Relaxed point defects in Ca4ZrTi3Si4O20 (P-1)

Each is one defect in a periodic cell, named by the atoms that it adds and removes. Nearby atoms may have rearranged, and its site needn't be the most stable one. Unless it was free, the lattice is the bulk crystal's, which may come from another functional.

Mn in place of one Ca atom (Ca15MnO80Si16Ti12Zr4, charge +3, atomic moments summing to 1.9 μB), loosely relaxed in r2SCAN:
128
Lattice="10.8491 -0.0607 -0.066 -3.016 10.6324 0.0274 -0.5665 -0.6835 13.1293" pbc="T T T"
Zr 3.892 5.303 0.027
O 8.727 3.399 0.606
O 7.154 8.698 0.649
O 1.771 8.751 0.644
O 3.214 3.452 0.74
O 9.122 0.769 0.797
O 3.693 0.838 0.854
O 2.193 6.142 0.914
O 7.641 6.079 0.879
Si 9.077 2.18 1.625
Ca 6.646 4.016 1.649
Ca -0.278 9.423 1.608
O 0.956 0.131 1.704
O 6.398 0.158 1.705
Si 3.605 2.214 1.724
O 4.92 5.463 1.729
Si 7.497 7.484 1.672
Si 2.139 7.566 1.682
O -0.504 5.554 1.796
Ca 5.142 9.404 1.77
Ca 1.272 4.166 1.944
O -0.306 2.452 2.406
O 5.013 2.485 2.525
O 3.523 7.81 2.527
O -1.941 7.853 2.571
O 7.846 2.224 2.692
O 6.31 7.527 2.797
O 0.926 7.67 2.806
O 2.396 2.223 2.866
Ti 0.844 1.071 3.146
Ti -0.594 6.645 3.235
Ti 6.342 1.141 3.269
Ti 4.748 6.406 3.294
O 4.781 0.062 3.905
O 3.12 5.282 3.874
O 10.266 0.149 4.025
O 8.738 5.259 3.958
O 4.598 10.345 4.048
O 6.037 4.968 4.085
O -0.9 10.374 4.085
O 0.488 5.139 4.229
Ca 2.941 8.773 4.831
Si 3.487 0.064 4.883
O 6.309 2.129 4.896
Ca 4.391 3.378 4.881
Si 7.352 5.29 4.942
O 4.649 7.286 4.922
Si 8.933 -0.048 4.957
Si 1.95 5.315 5.015
O -0.747 7.325 5.012
Ca -2.506 8.797 4.986
O -0.55 3.041 5.143
Mn -1.036 4.539 5.312
O 3.277 1.445 5.725
O 7.273 6.67 5.782
O 2.196 3.975 5.916
O 8.027 4.129 5.917
O 1.865 6.713 5.861
O 6.27 9.246 5.851
O 0.854 9.449 5.938
O 8.71 1.154 6.017
Ti 7.16 2.134 6.528
Ti 5.585 7.538 6.505
Ti 0.287 7.786 6.495
Ti 1.785 2.251 6.767
O -0.464 5.315 6.858
O 1.058 0.458 7.043
O 4.916 5.777 7.133
O 6.374 0.475 7.153
O 5.484 3.172 7.225
O 3.904 8.468 7.201
O -1.471 8.48 7.265
O 0.154 2.901 7.609
O 8.035 2.529 8.14
Si 5.347 4.539 8.11
O 6.509 7.749 8.13
Si 3.783 9.82 8.102
Si -1.597 9.874 8.125
Ca 9.789 1.022 8.169
O 2.72 2.448 8.198
Si -0.054 4.382 8.207
Ca 8.375 6.468 8.239
O 0.953 7.666 8.195
Ca 2.941 6.509 8.288
Ca 4.578 1.213 8.444
O 2.806 -0.451 8.918
O 1.331 4.852 8.924
O 6.739 4.855 8.924
O 5.165 10.106 8.922
O 4.147 4.513 9.247
O 2.574 9.779 9.21
O -2.828 9.867 9.214
O -1.265 4.649 9.263
Ti 7.948 3.441 9.75
Ti 6.402 8.696 9.711
Ti 0.966 8.759 9.802
Ti 2.552 3.503 9.884
O 6.308 2.341 10.233
O 4.794 7.616 10.234
O 0.975 2.398 10.332
O -0.648 7.691 10.286
O 9.19 2.062 10.518
O 2.199 7.373 10.588
O 7.625 7.357 10.577
O 3.735 2.086 10.653
Ca 7.47 0.402 11.111
Ca 0.483 5.744 11.125
Ca 2.033 0.414 11.167
Ca 5.949 5.702 11.153
O 7.776 4.386 11.337
O 6.226 9.685 11.284
Si -0.261 2.387 11.419
Si 5.166 2.372 11.42
O 2.347 4.47 11.364
Si -1.81 7.695 11.44
Si 3.616 7.657 11.386
O 0.828 9.712 11.357
O 3.546 9.056 12.221
O 5.069 3.739 12.292
O -0.347 3.772 12.271
O -1.882 9.074 12.311
O 0.088 1.128 12.388
O 5.578 1.147 12.404
O 4.005 6.451 12.411
O -1.394 6.491 12.451
Zr 7.171 9.867 12.986
Zr 4.87 -0.685 13.084
Zr -2.066 4.627 13.133

Mn in place of one Ca atom (Ca15MnO80Si16Ti12Zr4, charge +1, atomic moments summing to 3.8 μB), relaxed in r2SCAN:
128
Lattice="10.8491 -0.0607 -0.066 -3.016 10.6324 0.0274 -0.5665 -0.6835 13.1293" pbc="T T T"
Zr -1.473 5.317 0.019
Zr 3.917 5.263 0.012
O 3.208 3.442 0.747
O 8.669 3.437 0.673
O 7.144 8.758 0.698
O 9.132 0.809 0.781
O 7.639 6.158 0.776
O 1.719 8.756 0.752
O 3.716 0.831 0.891
O 2.218 6.146 0.872
Si 9.056 2.191 1.641
O 1.026 0.222 1.744
O 6.421 0.16 1.706
Si 3.622 2.217 1.732
Si 2.108 7.518 1.737
Si 7.54 7.515 1.673
O 4.927 5.444 1.751
O -0.457 5.519 1.754
Ca 5.211 9.458 1.903
Ca 1.332 4.199 2.043
Ca 6.79 4.186 1.969
Ca -0.19 9.486 1.992
O -0.349 2.5 2.45
O 5.043 2.512 2.514
O 3.533 7.8 2.53
O -1.889 7.877 2.523
O 7.861 2.18 2.762
O 6.344 7.491 2.805
O 2.452 2.23 2.903
O 0.941 7.51 2.889
Ti 0.809 1.143 3.266
Ti 6.281 1.117 3.267
Ti -0.738 6.422 3.343
Ti 4.739 6.407 3.319
O 8.456 5.429 3.622
O 4.656 0.022 3.835
O 10.108 -0.034 3.763
O 3.03 5.311 3.825
O 4.483 10.353 4.147
O 5.981 4.966 4.206
O -0.986 10.394 4.203
O 0.388 4.917 4.328
Ca 4.338 3.383 4.794
Ca 2.835 8.686 4.848
Si 3.454 0.004 4.947
Si 8.918 -0.006 4.887
O 6.209 2.079 4.905
Si 7.444 5.275 4.892
O 4.674 7.338 4.93
Ca -2.577 8.737 4.907
O 0.529 2.216 4.975
Si 1.867 5.274 5.001
O -0.771 7.376 4.953
Mn -0.937 3.226 5.321
O 8.881 1.447 5.701
O 8.118 3.981 5.705
O 3.331 1.405 5.805
O 1.803 6.674 5.85
O 7.293 6.599 5.852
O 0.827 9.387 5.942
O 6.258 9.384 5.909
O 2.348 4.034 5.954
Ti 7.1 2.263 6.51
Ti 5.612 7.583 6.533
Ti 1.748 2.269 6.573
Ti 0.153 7.62 6.561
O 0.989 0.534 7.133
O 6.504 0.524 7.108
O 5.507 3.246 7.191
O -0.519 5.886 7.223
O 4.923 5.859 7.181
O 3.928 8.503 7.246
O -0.05 3.252 7.255
O -1.516 8.538 7.276
O 8.055 2.54 8.084
Si 5.322 4.593 8.121
O 6.529 7.844 8.13
Si -1.612 9.921 8.143
Si 3.836 9.882 8.115
O 2.561 2.48 8.151
Si -0.135 4.623 8.169
Ca 2.899 6.495 8.208
O 1.093 7.858 8.159
Ca 4.48 1.224 8.302
Ca 9.887 1.177 8.296
Ca 8.351 6.503 8.251
O 8.235 -0.466 8.916
O 2.812 -0.42 8.909
O 1.279 4.866 8.959
O 6.697 4.87 8.962
O 4.076 4.501 9.183
O 2.614 9.901 9.217
O -1.324 4.597 9.297
O -2.793 9.917 9.292
Ti 7.914 3.448 9.751
Ti 2.494 3.484 9.806
Ti 6.431 8.746 9.763
Ti 1.012 8.793 9.772
O 6.295 2.319 10.188
O 0.872 2.356 10.218
O 4.85 7.638 10.269
O -0.6 7.693 10.257
O 9.138 2.026 10.528
O 3.71 2.059 10.559
O 2.24 7.383 10.554
O 7.66 7.36 10.552
Ca 2.018 0.399 11.112
Ca 7.452 0.383 11.14
Ca 0.542 5.753 11.18
O 7.763 4.327 11.348
Ca 6.017 5.741 11.277
O 6.255 9.692 11.342
Si 5.131 2.341 11.356
Si -0.291 2.379 11.384
O 2.322 4.368 11.374
Si -1.77 7.704 11.41
Si 3.64 7.651 11.383
O 0.821 9.709 11.367
O 5.033 3.728 12.195
O -0.373 3.771 12.211
O 3.529 9.035 12.232
O 5.52 1.112 12.345
O -1.879 9.083 12.262
O 0.113 1.151 12.369
O 4.004 6.42 12.384
O -1.38 6.468 12.39
Zr 10.275 -0.737 13.04
Zr 1.815 9.91 13.117

Mn in place of one Ca atom (Ca15MnO80Si16Ti12Zr4, charge -1, atomic moments summing to 3.8 μB), loosely relaxed in r2SCAN:
128
Lattice="10.8491 -0.0607 -0.066 -3.016 10.6324 0.0274 -0.5665 -0.6835 13.1293" pbc="T T T"
Zr 0.021 0.005 0.009
Zr 3.924 5.276 -0.003
Zr 2.381 10.59 -0.006
O 9.118 0.814 0.749
O 8.646 3.438 0.664
O 3.226 3.452 0.735
O 1.712 8.754 0.73
O 7.149 8.755 0.708
O 7.65 6.15 0.832
O 3.72 0.842 0.887
O 2.224 6.151 0.882
Si 9.049 2.189 1.626
O 6.418 0.149 1.701
Si 3.623 2.229 1.73
O 4.958 5.487 1.724
O -0.471 5.553 1.723
Si 2.12 7.535 1.73
Si 7.563 7.527 1.696
O 1.026 0.21 1.752
Ca 5.222 9.475 1.927
Ca 1.29 4.178 1.966
Ca 6.787 4.184 1.986
Ca -0.176 9.513 2.039
O -0.348 2.501 2.404
O 5.044 2.52 2.509
O 3.55 7.821 2.505
O -1.866 7.887 2.534
O 7.863 2.167 2.754
O 6.384 7.528 2.843
O 2.449 2.247 2.881
O 0.964 7.55 2.889
Ti 6.271 1.11 3.281
Ti 0.793 1.173 3.325
Ti 4.761 6.418 3.326
Ti -0.682 6.396 3.353
O 8.51 5.394 3.694
O 4.635 0.007 3.821
O 10.069 -0.018 3.766
O 3.144 5.332 3.845
O 0.53 5.029 4.174
O 5.984 4.994 4.173
O 4.469 10.327 4.151
O -0.987 10.375 4.21
Ca 4.355 3.392 4.844
Ca -2.597 8.707 4.847
Ca 2.826 8.694 4.841
Si 8.895 -0.029 4.917
O 6.187 2.057 4.889
O 0.627 2.171 4.94
Si 7.425 5.286 4.916
O 4.666 7.367 4.918
Si 3.447 0.006 4.956
Si 1.937 5.319 4.969
O -0.755 7.389 4.952
Mn -1.019 3.291 5.342
O 8.819 1.347 5.8
O 3.344 1.402 5.808
O 7.949 4.014 5.803
O 7.292 6.637 5.832
O 1.837 6.702 5.839
O 2.341 4.069 5.935
O 6.282 9.342 5.892
O 0.832 9.395 5.958
Ti 7.103 2.249 6.511
Ti 1.706 2.286 6.537
Ti 5.608 7.582 6.533
Ti 0.157 7.619 6.558
O 0.997 0.528 7.142
O 6.431 0.497 7.141
O 4.909 5.822 7.145
O 5.437 3.201 7.227
O -0.504 5.858 7.201
O -0.029 3.225 7.31
O -1.514 8.525 7.288
O 3.924 8.499 7.267
O 8.05 2.518 8.123
Si 5.314 4.573 8.105
O 6.517 7.815 8.147
Si -1.618 9.913 8.141
Si 3.81 9.878 8.134
Ca 4.445 1.204 8.243
Ca 9.871 1.162 8.246
O 2.578 2.518 8.152
Si -0.115 4.614 8.175
Ca 2.921 6.507 8.222
Ca 8.351 6.488 8.224
O 1.092 7.84 8.17
O 8.22 -0.462 8.927
O 2.802 -0.43 8.915
O 6.712 4.857 8.916
O 1.294 4.89 8.963
O 4.119 4.555 9.237
O -1.302 4.612 9.309
O -2.804 9.913 9.286
O 2.604 9.873 9.255
Ti 7.931 3.438 9.735
Ti 2.511 3.476 9.781
Ti 1.006 8.785 9.776
Ti 6.42 8.757 9.763
O 6.32 2.315 10.216
O 0.879 2.363 10.235
O 4.808 7.647 10.237
O -0.621 7.675 10.245
O 9.149 2.029 10.548
O 7.64 7.338 10.546
O 3.725 2.045 10.554
O 2.216 7.372 10.583
Ca 2.012 0.398 11.094
Ca 5.941 5.693 11.119
Ca 7.486 0.393 11.184
Ca 0.538 5.735 11.174
O 7.739 4.36 11.337
Si 5.138 2.332 11.356
Si -0.279 2.378 11.398
O 2.327 4.37 11.382
Si -1.79 7.689 11.395
Si 3.629 7.656 11.379
O 0.8 9.701 11.381
O 6.261 9.667 11.36
O 5.035 3.721 12.191
O -0.375 3.761 12.243
O 3.527 9.038 12.227
O -1.889 9.075 12.237
O 0.128 1.148 12.379
O 5.522 1.108 12.355
O 4.024 6.426 12.367
O -1.387 6.466 12.384
Zr 8.767 4.581 13.063

Mn in place of one Ca atom (Ca15MnO80Si16Ti12Zr4, charge +5, atomic moments summing to 1.9 μB), loosely relaxed in r2SCAN:
128
Lattice="10.8491 -0.0607 -0.066 -3.016 10.6324 0.0274 -0.5665 -0.6835 13.1293" pbc="T T T"
Zr -1.493 5.311 0.03
O 8.748 3.378 0.61
O 1.819 8.725 0.644
O 7.201 8.699 0.649
O 3.237 3.42 0.733
O 9.144 0.767 0.832
O 3.687 0.797 0.889
O 2.207 6.104 0.904
O 7.617 6.062 0.865
Ca -0.306 9.286 1.456
Ca 6.636 3.94 1.561
O 1.016 0.099 1.717
O 6.407 0.193 1.695
Si 3.602 2.183 1.737
Si 9.076 2.174 1.655
O 4.933 5.405 1.696
Si 2.172 7.529 1.674
Si 7.517 7.47 1.662
Ca 5.125 9.394 1.689
O -0.515 5.499 1.837
Ca 1.261 4.116 1.877
O -0.301 2.428 2.452
O 5.003 2.478 2.548
O 3.572 7.767 2.503
O -1.933 7.783 2.588
O 7.844 2.23 2.711
O 6.302 7.53 2.779
O 0.959 7.603 2.791
O 2.387 2.221 2.878
Ti 0.892 1.006 3.171
Ti 4.815 6.37 3.173
Ti 6.325 1.13 3.284
Ti -0.561 6.597 3.289
O 4.781 0.063 3.944
O 3.208 5.375 3.939
O 10.257 0.071 3.984
O 4.564 10.336 4.035
O 6.15 4.98 4.08
O 2.09 -0.23 4.162
O 8.882 5.241 4.159
O 0.525 5.043 4.347
O -0.765 2.832 4.768
Si 8.92 -0.078 4.902
Si 3.498 0.045 4.935
O 6.346 2.138 4.904
Ca 4.446 3.394 4.852
O 4.689 7.291 4.936
Ca 2.912 8.779 4.866
Si 7.426 5.266 5.014
O -0.675 7.454 4.953
Ca -2.519 8.755 4.959
Si 2.009 5.338 5.058
Mn -0.989 4.313 5.447
O 3.316 1.446 5.776
O 6.18 9.168 5.773
O 2.317 3.982 5.912
O 7.297 6.624 5.88
O 1.898 6.734 5.895
O 8.779 1.158 5.97
O 8.087 4.061 5.991
O 0.874 9.451 5.999
Ti 0.245 7.762 6.527
Ti 7.123 2.108 6.565
Ti 1.818 2.269 6.683
Ti 5.645 7.512 6.667
O -0.548 5.606 6.885
O 6.41 0.432 7.119
O 0.999 0.548 7.084
O -0.037 3.21 7.123
O 4.907 5.788 7.131
O 5.49 3.172 7.22
O -1.501 8.543 7.245
O 3.948 8.439 7.26
Si -0.104 4.545 8.109
Si 5.331 4.534 8.116
Si 3.809 9.811 8.133
Si -1.622 9.922 8.126
Ca 9.841 1.151 8.241
O 2.617 2.436 8.181
O 8.014 2.491 8.15
O 0.93 7.666 8.228
O 6.551 7.777 8.183
Ca 2.917 6.515 8.308
Ca 8.424 6.52 8.311
Ca 4.525 1.191 8.389
O 8.21 -0.493 8.906
O 2.792 -0.431 8.911
O 1.301 4.832 8.86
O 6.711 4.87 8.934
O 4.094 4.496 9.202
O -1.286 4.624 9.218
O 2.575 9.793 9.209
O -2.836 9.906 9.236
Ti 2.503 3.501 9.842
Ti 7.909 3.459 9.752
Ti 0.959 8.769 9.806
Ti 6.402 8.761 9.79
O 0.892 2.398 10.248
O 6.285 2.354 10.215
O 4.808 7.649 10.264
O -0.666 7.683 10.295
O 9.147 2.074 10.535
O 3.697 2.095 10.606
O 2.199 7.386 10.592
O 7.614 7.388 10.612
Ca 2.013 0.423 11.134
Ca 7.443 0.433 11.128
Ca 0.468 5.763 11.139
Ca 5.973 5.74 11.215
O 7.798 4.401 11.336
O 2.297 4.452 11.335
O 6.218 9.729 11.326
Si -0.29 2.405 11.405
Si 5.128 2.378 11.382
Si 3.61 7.671 11.402
O 0.803 9.715 11.359
Si -1.815 7.714 11.461
O 5.046 3.75 12.247
O 3.549 9.064 12.248
O -0.349 3.788 12.264
O -1.873 9.104 12.31
O 0.095 1.162 12.388
O 5.534 1.17 12.392
O 3.984 6.446 12.418
O -1.398 6.535 12.512
Zr 10.218 -0.725 12.994
Zr 4.846 -0.677 13.081
Zr 3.293 4.585 13.09

Mn in place of one Ca atom (Ca15MnO80Si16Ti12Zr4, atomic moments summing to 4.7 μB), loosely relaxed in r2SCAN:
128
Lattice="10.8491 -0.0607 -0.066 -3.016 10.6324 0.0274 -0.5665 -0.6835 13.1293" pbc="T T T"
Zr 5.41 0.025 -0.027
Zr -1.449 5.296 0.026
Zr 3.853 5.299 0.012
O 8.673 3.42 0.679
O 2.175 6.27 0.743
O 7.17 8.732 0.68
O 3.697 0.941 0.842
O 7.672 6.11 0.838
O 1.704 8.853 0.76
O 9.168 0.813 0.855
O 3.04 3.558 0.866
O 1.016 0.227 1.743
O 6.446 0.206 1.699
Si 9.058 2.206 1.686
O 4.937 5.516 1.703
Si 7.565 7.503 1.669
Si 2.112 7.582 1.691
Si 3.555 2.287 1.75
O -0.348 5.394 1.755
Ca 6.713 4.145 1.86
Ca 5.23 9.477 1.929
Ca -0.191 9.541 1.979
Mn 1.216 4.087 2.096
O 4.998 2.544 2.513
O -1.843 7.823 2.505
O 3.532 7.823 2.496
O -0.373 2.565 2.551
O 7.864 2.226 2.813
O 6.4 7.531 2.825
O 0.943 7.559 2.843
O 2.398 2.261 2.916
Ti 6.247 1.126 3.292
Ti -0.636 6.441 3.31
Ti 4.772 6.418 3.304
Ti 0.815 1.113 3.356
O 4.641 0.017 3.811
O 10.069 -0.024 3.792
O 8.61 5.3 3.806
O 3.215 5.343 3.891
O 0.614 5 4.131
O 6.005 5.015 4.102
O 4.459 10.332 4.141
O -0.966 10.345 4.183
Ca 2.838 8.697 4.835
Si 8.873 -0.027 4.927
O 6.173 2.04 4.911
Ca -1.059 3.432 4.903
Ca 4.371 3.403 4.875
Si 7.397 5.292 4.922
O -0.723 7.351 4.929
O 4.695 7.391 4.907
Ca -2.582 8.703 4.892
Si 3.457 0.004 4.956
O 0.728 2.052 4.97
Si 1.983 5.312 4.976
O 3.352 1.384 5.824
O 8.774 1.36 5.792
O 1.851 6.696 5.839
O 7.279 6.668 5.802
O 7.773 4.036 5.895
O 0.836 9.373 5.936
O 6.264 9.356 5.923
O 2.355 4.057 5.95
Ti 7.113 2.265 6.524
Ti 5.589 7.582 6.532
Ti 1.684 2.29 6.555
Ti 0.183 7.604 6.567
O 6.433 0.487 7.119
O 4.926 5.812 7.137
O 1.011 0.518 7.162
O 5.429 3.18 7.243
O -0.491 5.843 7.175
O 0.005 3.208 7.284
O -1.503 8.512 7.272
O 3.917 8.48 7.256
O 8.003 2.478 8.131
Si 5.308 4.56 8.116
O 6.512 7.805 8.14
Si -1.611 9.894 8.147
Si 3.813 9.869 8.116
Ca 4.445 1.188 8.245
Ca 9.857 1.153 8.196
O 2.601 2.501 8.16
Si -0.117 4.589 8.153
Ca 2.916 6.49 8.246
Ca 8.333 6.453 8.189
O 1.091 7.838 8.169
O 2.804 -0.458 8.93
O 8.23 -0.483 8.896
O 6.694 4.851 8.946
O 1.269 4.875 8.982
O 4.09 4.548 9.221
O -1.35 4.578 9.238
O -2.804 9.883 9.283
O 2.621 9.868 9.252
Ti 7.925 3.448 9.754
Ti 2.492 3.461 9.769
Ti 6.439 8.745 9.765
Ti 1.01 8.781 9.802
O 0.884 2.334 10.209
O 6.295 2.351 10.21
O 4.834 7.644 10.26
O -0.581 7.669 10.301
O 9.138 2.013 10.508
O 3.714 2.052 10.576
O 7.664 7.34 10.554
O 2.238 7.383 10.581
Ca 2.02 0.4 11.118
Ca 7.444 0.375 11.075
Ca 5.978 5.704 11.204
Ca 0.589 5.769 11.281
O 6.245 9.681 11.347
Si -0.29 2.368 11.356
Si 5.128 2.356 11.365
O 2.337 4.348 11.374
O 7.766 4.332 11.363
Si -1.776 7.687 11.427
Si 3.645 7.668 11.393
O 0.834 9.725 11.374
O 5.007 3.717 12.248
O -0.389 3.775 12.151
O 3.527 9.054 12.238
O -1.879 9.08 12.26
O 5.559 1.136 12.35
O 0.103 1.15 12.36
O 4.022 6.432 12.379
O -1.394 6.47 12.438
Zr -0.562 -0.671 13.124

Mn in place of one Ca atom (Ca15MnO80Si16Ti12Zr4, charge +2, atomic moments summing to 2.9 μB), loosely relaxed in r2SCAN:
128
Lattice="10.8491 -0.0607 -0.066 -3.016 10.6324 0.0274 -0.5665 -0.6835 13.1293" pbc="T T T"
Zr -1.447 5.31 0.036
Zr 3.91 5.257 0.003
O 3.208 3.43 0.729
O 8.685 3.439 0.675
O 7.625 6.162 0.74
O 1.729 8.754 0.743
O 7.118 8.762 0.67
O 9.149 0.813 0.805
O 3.723 0.826 0.885
O 2.202 6.143 0.852
Si 7.502 7.515 1.636
O 1.029 0.223 1.728
O 6.429 0.171 1.701
Si 3.631 2.213 1.722
Si 9.063 2.201 1.654
Si 2.085 7.508 1.731
O 4.886 5.411 1.766
O -0.462 5.472 1.808
Ca -0.189 9.487 1.933
Ca 5.192 9.461 1.88
Ca 1.357 4.19 2.025
Ca 6.785 4.187 1.958
O -0.349 2.505 2.492
O 5.046 2.513 2.51
O 3.503 7.781 2.545
O -1.921 7.895 2.484
O 7.859 2.2 2.761
O 6.303 7.481 2.762
O 2.458 2.223 2.895
O 0.893 7.505 2.859
Ti 0.827 1.128 3.239
Ti 6.3 1.128 3.264
Ti 4.733 6.415 3.304
Ti -0.836 6.5 3.302
O 8.394 5.476 3.572
O 4.692 0.009 3.826
O 10.15 -0.034 3.781
O 2.887 5.257 3.811
O 7.532 -0.239 4.125
O 5.967 4.97 4.218
O -0.962 10.396 4.189
O 0.252 4.75 4.573
Ca 4.346 3.381 4.763
Ca 2.856 8.68 4.846
Si 3.487 -0.026 4.921
Si 8.951 0.038 4.888
O 6.227 2.095 4.903
Si 7.443 5.292 4.883
O 4.67 7.32 4.928
O -0.786 7.358 4.94
O 0.561 2.195 5.007
Ca -2.557 8.784 4.992
Si 1.819 5.194 5.062
Mn -0.801 3.256 5.387
O 8.953 1.539 5.663
O 8.184 4.004 5.665
O 3.388 1.366 5.807
O 7.289 6.613 5.848
O 1.765 6.616 5.869
O 0.84 9.354 5.914
O 6.247 9.431 5.93
O 2.383 3.979 5.999
Ti 7.119 2.304 6.503
Ti 5.609 7.597 6.532
Ti 1.846 2.187 6.564
Ti 0.157 7.621 6.563
O 0.982 0.523 7.131
O 6.547 0.544 7.095
O -0.127 3.307 7.132
O 5.534 3.27 7.181
O -0.575 5.925 7.232
O 4.932 5.882 7.199
O 3.927 8.51 7.229
O -1.513 8.547 7.27
O 8.073 2.547 8.083
Si 5.32 4.604 8.126
Si -0.181 4.668 8.149
O 6.529 7.865 8.126
Si 3.851 9.892 8.098
O 2.56 2.422 8.164
Ca 2.897 6.493 8.207
O 1.087 7.851 8.153
Si -1.604 9.918 8.155
Ca 4.532 1.243 8.345
Ca 9.885 1.159 8.344
Ca 8.326 6.517 8.269
O 8.242 -0.47 8.916
O 2.827 -0.419 8.905
O 1.257 4.826 8.896
O 6.681 4.875 8.993
O 4.048 4.478 9.15
O 2.624 9.908 9.196
O -1.336 4.582 9.289
O -2.778 9.915 9.307
Ti 7.892 3.446 9.762
Ti 2.484 3.475 9.802
Ti 6.428 8.735 9.772
Ti 1.021 8.8 9.77
O 6.275 2.319 10.179
O 0.847 2.355 10.195
O 4.87 7.628 10.288
O -0.587 7.695 10.272
O 9.123 2.024 10.538
O 2.253 7.383 10.542
O 3.696 2.066 10.573
O 7.671 7.366 10.563
Ca 2.017 0.397 11.113
Ca 7.44 0.38 11.128
Ca 0.548 5.767 11.198
O 6.253 9.712 11.333
Si 5.122 2.347 11.363
Si -0.3 2.381 11.382
O 7.784 4.314 11.363
O 2.315 4.37 11.356
Ca 6.053 5.758 11.351
Si 3.646 7.647 11.387
Si -1.759 7.708 11.424
O 0.836 9.716 11.358
O 5.033 3.736 12.197
O -0.364 3.774 12.213
O 3.537 9.031 12.235
O 5.522 1.117 12.345
O -1.872 9.084 12.281
O 0.118 1.158 12.369
O 3.997 6.417 12.396
O -1.374 6.473 12.411
Zr 10.262 -0.726 13.02
Zr 1.826 9.912 13.118

Mn in place of one Ca atom (Ca15MnO80Si16Ti12Zr4, charge +4, atomic moments summing to 1 μB), loosely relaxed in r2SCAN:
128
Lattice="10.8491 -0.0607 -0.066 -3.016 10.6324 0.0274 -0.5665 -0.6835 13.1293" pbc="T T T"
Zr -1.494 5.313 0.016
Zr 3.897 5.307 0.023
O 8.75 3.396 0.61
O 7.162 8.698 0.646
O 1.786 8.75 0.641
O 3.224 3.441 0.708
O 3.696 0.827 0.841
O 9.137 0.769 0.819
O 2.194 6.141 0.904
O 7.635 6.077 0.87
Ca -0.292 9.379 1.527
Si 9.091 2.184 1.64
Ca 6.643 4.006 1.61
O 0.98 0.127 1.692
O 6.411 0.172 1.703
Si 3.615 2.21 1.7
O 4.905 5.445 1.74
Si 7.489 7.48 1.668
Si 2.137 7.559 1.678
Ca 5.14 9.397 1.748
O -0.509 5.55 1.814
Ca 1.263 4.146 1.868
O -0.293 2.448 2.435
O 5.019 2.487 2.509
O 3.517 7.811 2.53
O -1.954 7.839 2.582
O 7.856 2.24 2.704
O 6.29 7.521 2.78
O 0.922 7.661 2.8
O 2.415 2.23 2.852
Ti 0.889 1.06 3.131
Ti -0.601 6.655 3.244
Ti 6.346 1.154 3.259
Ti 4.73 6.413 3.286
O 4.803 0.073 3.91
O 3.062 5.291 3.866
O 10.293 0.148 4.023
O 8.726 5.256 3.984
O 4.602 10.37 4.048
O 6.019 4.98 4.099
O -0.883 10.384 4.094
O 0.409 5.077 4.271
Ca 4.358 3.376 4.813
Ca 2.947 8.77 4.818
Si 8.948 -0.016 4.928
Si 3.509 0.068 4.884
O 6.309 2.159 4.898
O 4.66 7.295 4.923
Si 1.905 5.287 5.017
Si 7.321 5.337 4.95
O -0.742 7.343 5.017
Ca -2.495 8.83 5.035
O -0.765 2.953 5.129
Mn -1.103 4.481 5.312
O 3.306 1.442 5.736
O 7.263 6.729 5.757
O 8.764 1.269 5.94
O 2.152 3.923 5.881
O 8 4.18 5.945
O 1.833 6.678 5.871
O 6.236 9.326 5.903
O 0.883 9.459 5.944
Ti 5.575 7.554 6.518
Ti 0.296 7.806 6.494
Ti 7.077 2.18 6.557
Ti 1.813 2.217 6.781
O -0.491 5.223 6.81
O 1.07 0.436 7.04
O 6.438 0.471 7.124
O 4.927 5.786 7.135
O 5.489 3.182 7.244
O 3.896 8.46 7.205
O -1.459 8.474 7.277
O 0.159 2.861 7.597
O 8.045 2.526 8.127
Si 5.352 4.56 8.127
O 6.518 7.752 8.129
Si 3.793 9.809 8.106
Si -1.589 9.867 8.14
Ca 9.794 1.005 8.184
O 2.742 2.442 8.209
Si -0.052 4.337 8.202
O 0.943 7.653 8.199
Ca 2.932 6.5 8.288
Ca 8.398 6.49 8.306
Ca 4.583 1.2 8.469
O 2.812 -0.451 8.929
O 1.332 4.834 8.896
O 6.748 4.861 8.934
O 5.167 10.101 8.929
O 2.569 9.789 9.188
O -2.824 9.861 9.22
O 4.148 4.522 9.252
O -1.254 4.638 9.253
Ti 6.402 8.689 9.72
Ti 7.948 3.435 9.753
Ti 0.962 8.751 9.805
Ti 2.557 3.503 9.889
O 6.313 2.344 10.231
O 4.802 7.615 10.236
O 0.98 2.405 10.338
O -0.654 7.686 10.285
O 9.196 2.067 10.517
O 2.207 7.376 10.582
O 7.629 7.356 10.587
O 3.742 2.092 10.657
Ca 7.478 0.411 11.124
Ca 0.486 5.743 11.125
Ca 2.05 0.428 11.2
Ca 5.963 5.706 11.176
O 7.799 4.388 11.333
O 6.231 9.691 11.281
Si -0.257 2.39 11.426
Si 5.174 2.376 11.424
O 2.353 4.482 11.358
Si -1.807 7.699 11.45
Si 3.622 7.658 11.386
O 0.837 9.707 11.354
O 3.556 9.059 12.219
O 5.082 3.744 12.295
O -0.337 3.773 12.286
O -1.877 9.079 12.314
O 0.088 1.133 12.398
O 5.587 1.153 12.408
O 4.011 6.455 12.416
O -1.385 6.502 12.469
Zr 7.169 9.872 12.988
Zr 4.879 -0.684 13.08
